Relaxed surfaces of Y3InC (Pm-3m)

Miller indices refer to the conventional cell with roughly a = 4.9 Å. A slab's termination, or an adsorbate's site, needn't be the most stable one. Unless it was free, the lattice is the bulk crystal's, which may come from another functional.

A (110) slab with In2Y4 beyond the crystal's formula (C6In8Y22), relaxed in r2SCAN:
36
Lattice="4.9188 0 0 0 13.9125 0 0 0 29.2125" pbc="T T F"
Y 2.459 1.844 7.923
Y 2.459 11.994 7.967
C 2.459 13.891 9.309
Y 0 13.89 9.486
In 0 3.197 9.598
In 0 10.686 9.654
Y 2.459 5.03 11.013
Y 2.459 8.863 11.092
Y 2.459 1.677 11.225
Y 2.459 12.235 11.283
C 2.459 3.52 12.802
In 0 6.966 12.795
Y 0 3.49 12.859
Y 0 10.422 12.903
C 2.459 10.394 12.854
In 0 13.906 12.959
Y 2.459 5.28 14.491
Y 2.459 1.739 14.606
Y 2.459 8.695 14.606
Y 2.459 12.111 14.721
In 0 3.485 16.254
Y 0 6.968 16.309
C 2.459 6.996 16.358
In 0 10.425 16.417
Y 0 13.9 16.354
C 2.459 13.87 16.41
Y 2.459 5.156 17.929
Y 2.459 1.801 17.988
Y 2.459 8.528 18.12
Y 2.459 12.361 18.199
In 0 0.281 19.615
In 0 6.704 19.558
Y 0 3.5 19.727
C 2.459 3.5 19.904
Y 2.459 5.397 21.246
Y 2.459 1.634 21.29

A (110) slab with Y2 beyond the crystal's formula (C4In4Y14), relaxed in r2SCAN:
22
Lattice="4.9188 0 0 0 6.9562 0 0 0 29.2125" pbc="T T F"
Y 2.459 1.689 7.75
Y 2.459 5.268 7.75
C 2.459 0 9.302
In 0 3.478 9.312
Y 0 0 9.481
Y 2.459 1.755 11.156
Y 2.459 5.202 11.156
In 0 0 12.856
Y 0 3.478 12.894
C 2.459 3.478 12.851
Y 2.459 1.739 14.606
Y 2.459 5.217 14.606
Y 0 0 16.318
C 2.459 0 16.361
In 0 3.478 16.356
Y 2.459 1.724 18.057
Y 2.459 5.233 18.057
Y 0 3.478 19.732
In 0 0 19.901
C 2.459 3.478 19.91
Y 2.459 1.789 21.462
Y 2.459 5.167 21.462

A (110) slab with In2Y6 beyond the crystal's formula (C6In8Y24), relaxed in r2SCAN:
38
Lattice="4.9188 0 0 0 13.9125 0 0 0 29.2125" pbc="T T F"
Y 2.459 1.82 7.886
Y 2.459 11.995 7.932
C 2.459 13.881 9.297
Y 0 7.01 9.371
In 0 3.348 9.507
Y 0 13.882 9.469
In 0 10.515 9.564
Y 2.459 5.057 10.977
Y 2.459 8.828 11.075
Y 2.459 1.688 11.213
Y 2.459 12.211 11.271
In 0 6.96 12.727
C 2.459 3.495 12.828
Y 0 3.48 12.878
Y 0 10.432 12.95
C 2.459 10.418 12.895
In 0 13.903 12.931
Y 2.459 5.25 14.51
Y 2.459 1.739 14.606
Y 2.459 8.695 14.606
Y 2.459 12.14 14.703
In 0 3.488 16.282
Y 0 6.958 16.263
C 2.459 6.973 16.317
Y 0 13.91 16.334
C 2.459 13.896 16.384
In 0 10.43 16.486
Y 2.459 5.18 17.942
Y 2.459 1.79 17.999
Y 2.459 8.562 18.138
Y 2.459 12.334 18.235
In 0 6.875 19.649
In 0 0.13 19.706
Y 0 3.509 19.744
Y 0 10.381 19.841
C 2.459 3.51 19.915
Y 2.459 1.658 21.327
Y 2.459 5.396 21.281

A (110) slab with Y2 beyond the crystal's formula (C6In6Y20), relaxed in r2SCAN:
32
Lattice="4.9188 0 0 0 13.9125 0 0 0 25.7344" pbc="T T F"
Y 2.459 12.376 7.64
Y 2.459 8.727 7.945
Y 2.459 1.97 7.958
C 2.459 0.018 9.284
In 0 10.468 9.288
Y 0 6.838 9.433
C 2.459 7.092 9.421
Y 0 0.03 9.469
In 0 3.284 9.581
Y 2.459 4.97 10.839
Y 2.459 12.01 11.003
Y 2.459 1.6 11.321
Y 2.459 8.502 11.354
Y 0 10.418 12.848
In 0 0 12.867
Y 0 3.495 12.887
C 2.459 3.476 12.878
In 0 6.956 12.867
C 2.459 10.437 12.857
Y 2.459 5.411 14.381
Y 2.459 12.312 14.414
Y 2.459 1.902 14.731
Y 2.459 8.942 14.896
In 0 10.629 16.153
C 2.459 6.821 16.313
Y 0 7.075 16.302
Y 0 13.882 16.266
In 0 3.445 16.446
C 2.459 13.894 16.451
Y 2.459 5.186 17.79
Y 2.459 11.942 17.776
Y 2.459 1.537 18.094

A (110) slab with In2Y4 beyond the crystal's formula (C6In8Y22), relaxed in r2SCAN:
36
Lattice="6.9562 0 0 0 9.8376 0 0 0 29.2125" pbc="T T F"
In 0 0 8.088
Y 1.648 2.413 9.431
Y 5.308 2.413 9.431
Y 1.648 7.425 9.431
Y 5.308 7.425 9.431
In 3.478 0 11.132
C 0 2.469 11.078
In 3.478 4.919 11.061
C 0 7.369 11.078
Y 0 0 11.243
Y 0 4.919 11.191
Y 1.752 2.472 12.874
Y 5.204 2.472 12.874
Y 1.752 7.366 12.874
Y 5.204 7.366 12.874
In 0 0 14.606
Y 3.478 0 14.606
C 3.478 2.461 14.606
In 0 4.919 14.606
Y 3.478 4.919 14.606
C 3.478 7.376 14.606
Y 1.752 2.472 16.338
Y 5.204 2.472 16.338
Y 1.752 7.366 16.338
Y 5.204 7.366 16.338
Y 0 0 17.97
Y 0 4.919 18.021
In 3.478 0 18.081
C 0 2.469 18.135
C 0 7.369 18.135
In 3.478 4.919 18.151
Y 1.648 2.413 19.781
Y 5.308 2.413 19.781
Y 1.648 7.425 19.781
Y 5.308 7.425 19.781
In 0 0 21.124

A (110) slab with In4Y4 beyond the crystal's formula (C6In10Y22), relaxed in r2SCAN:
38
Lattice="4.9188 0 0 0 13.9125 0 0 0 32.6906" pbc="T T F"
In 0 13.883 8.22
Y 2.459 1.718 9.57
Y 2.459 12.154 9.597
C 2.459 13.904 11.163
Y 0 13.904 11.277
In 0 3.209 11.353
In 0 10.698 11.39
Y 2.459 5.061 12.788
Y 2.459 8.845 12.84
Y 2.459 1.696 12.942
Y 2.459 12.227 12.984
In 0 6.966 14.536
Y 0 3.498 14.602
C 2.459 3.541 14.557
Y 0 10.418 14.627
C 2.459 10.377 14.585
In 0 13.907 14.698
Y 2.459 1.739 16.345
Y 2.459 5.276 16.257
Y 2.459 8.695 16.345
Y 2.459 12.115 16.434
In 0 3.483 17.993
Y 0 6.972 18.063
C 2.459 7.014 18.106
Y 0 13.893 18.089
C 2.459 13.85 18.133
In 0 10.425 18.154
Y 2.459 1.782 19.748
Y 2.459 5.164 19.707
Y 2.459 8.546 19.851
Y 2.459 12.33 19.902
In 0 0.269 21.338
In 0 6.693 21.3
Y 0 3.486 21.414
C 2.459 3.487 21.528
Y 2.459 1.76 23.121
Y 2.459 5.236 23.093
In 0 3.508 24.471
